Relaxed structures from a DFT study of the aqueous cleavage of the Ti-N bond of Ti(NH2)3-NHTi(NH2)3 (a cluster model of a nitrogen-rich nitride of Ti) by HF2⁻; 3 further explicit waters

They can include metastable forms and fragments. Learned potentials proposed many of the starting structures.

The reactants' complex (2 F, 20 H, 7 N, 3 O and 2 Ti atoms, charge -1, singlet), relaxed in B3LYP-D4 in a continuum of water:
34
pbc="F F F"
N 1.842 1.781 1.691
Ti -0.045 1.218 0.559
N 1.626 1.022 -1.118
N 0.003 3.334 -0.198
N 0.468 -0.773 1.029
Ti -1.008 -2.121 0.161
N -2.148 -1.308 1.922
N 0.418 -2.108 -1.509
N -2.57 -2.195 -0.975
F 2.921 -1.422 -0.46
F -0.299 0.124 -3.095
O -1.052 1.559 1.875
O -0.78 -3.675 0.721
O -1.273 0.681 -0.762
H 2.651 1.238 1.38
H 2.114 2.765 1.629
H 1.137 0.836 -2.005
H 2.238 1.827 -1.261
H 0.274 3.392 -1.182
H -0.934 3.739 -0.13
H 0.626 3.965 0.313
H -2.061 -0.285 1.971
H -3.141 -1.542 1.892
H 0.371 -2.987 -2.027
H 1.4 -1.965 -1.202
H 1.399 -1.022 0.665
H -0.937 0.48 -1.684
H 1.724 1.579 2.687
H -1.781 -1.673 2.804
H 2.226 0.201 -0.929
H 0.182 -1.348 -2.173
H 0.514 -0.9 2.043
H -2.973 -1.395 -1.465
H -3.132 -3.024 -1.168

The products' complex (2 F, 20 H, 7 N, 3 O and 2 Ti atoms, charge -1, singlet), relaxed in B3LYP-D4 in a continuum of water:
34
pbc="F F F"
N 1.354 2.168 0.641
Ti -0.719 2.994 0.576
N -1.305 0.726 1.517
N -0.821 1.407 -1.319
N -2.944 2.997 0.25
Ti 1.893 -1.845 0.031
N 1.667 -3.536 1.011
N 1.949 -3 -1.922
N -0.672 -2.259 -0.266
F 1.419 -0.42 -1.247
F 1.295 -0.62 1.432
O -0.751 3.635 2.184
O 3.565 -1.694 0.138
O -0.387 4.311 -0.492
H 1.801 2.212 -0.276
H 1.399 1.184 0.94
H -0.476 0.122 1.539
H -1.637 0.816 2.479
H -0.774 1.912 -2.205
H -1.682 0.857 -1.343
H -0.04 0.735 -1.313
H 0.795 -4.056 1.099
H -3.207 2.756 -0.709
H 1.023 -3.343 -2.187
H 2.563 -3.815 -1.88
H -3.331 3.926 0.432
H -0.911 -3.15 -0.705
H 1.94 2.709 1.279
H 2.433 -4.121 1.345
H -2.029 0.221 1.003
H 2.275 -2.41 -2.691
H -3.442 2.348 0.863
H -1.155 -2.24 0.635
H -1.093 -1.526 -0.839

An intermediate (2 F, 20 H, 7 N, 3 O and 2 Ti atoms, charge -1, singlet), relaxed in B3LYP-D4 in a continuum of water:
34
pbc="F F F"
N 1.739 1.174 -1.072
Ti 0.681 0.918 1.213
N 2.393 2.336 1.685
N -0.209 3.065 0.219
N -0.979 0.124 0.06
Ti -1.736 -1.851 0.1
N -2.325 -1.457 -1.991
N 0.436 -2.123 -0.904
N -0.552 -2.343 1.884
F -0.108 -0.067 -2.877
F -1.909 -3.707 -0.297
O 1.613 -0.535 1.453
O -3.177 -1.514 0.884
O -0.157 1.228 2.692
H 2.628 0.671 -1.098
H 1.137 0.764 -1.806
H 2.881 2.022 2.527
H 2.081 3.292 1.869
H 0.454 3.843 0.187
H -0.534 2.922 -0.739
H -1.015 3.394 0.755
H -1.551 -0.947 -2.468
H -3.166 -0.882 -2.064
H 0.73 -3.068 -1.148
H 1.117 -1.729 -0.245
H -1.764 0.755 0.232
H -1.034 -2.152 2.764
H 1.942 2.136 -1.347
H -2.509 -2.319 -2.509
H 3.095 2.392 0.944
H 0.461 -1.54 -1.751
H -0.701 0.289 -0.915
H -0.276 -3.327 1.9
H 0.314 -1.765 1.863

An intermediate (2 F, 20 H, 7 N, 3 O and 2 Ti atoms, charge -1, singlet), relaxed in B3LYP-D4 in a continuum of water:
34
pbc="F F F"
N -1.397 3.16 -1.818
Ti -0.502 1.102 -1.519
N -1.526 1.451 0.626
N 1.108 2.19 -0.356
N 0.424 -0.609 -0.658
Ti 1.113 -1.036 1.369
N 3.001 -0.859 0.887
N 1.47 -3.392 0.18
N -1.066 -1.837 1.51
F 1.252 -2.197 2.903
F -3.326 -0.716 0.127
O 0.305 1.209 -3
O 0.862 0.468 2.093
O -2.1 0.22 -1.955
H -2.147 3.397 -1.166
H -0.707 3.914 -1.759
H -0.847 1.175 1.343
H -1.875 2.379 0.87
H 2.025 2.094 -0.797
H 1.17 1.752 0.573
H 0.954 3.191 -0.216
H 3.564 -0.018 1.011
H -2.629 -0.139 -1.183
H 0.609 -3.924 0.037
H 1.917 -3.31 -0.735
H 1.269 -0.756 -1.214
H -1.833 -1.411 0.959
H -1.797 3.214 -2.758
H 3.543 -1.546 0.362
H -2.315 0.792 0.669
H 2.079 -3.975 0.757
H -0.189 -1.383 -0.926
H -1.072 -2.836 1.296
H -1.339 -1.765 2.492
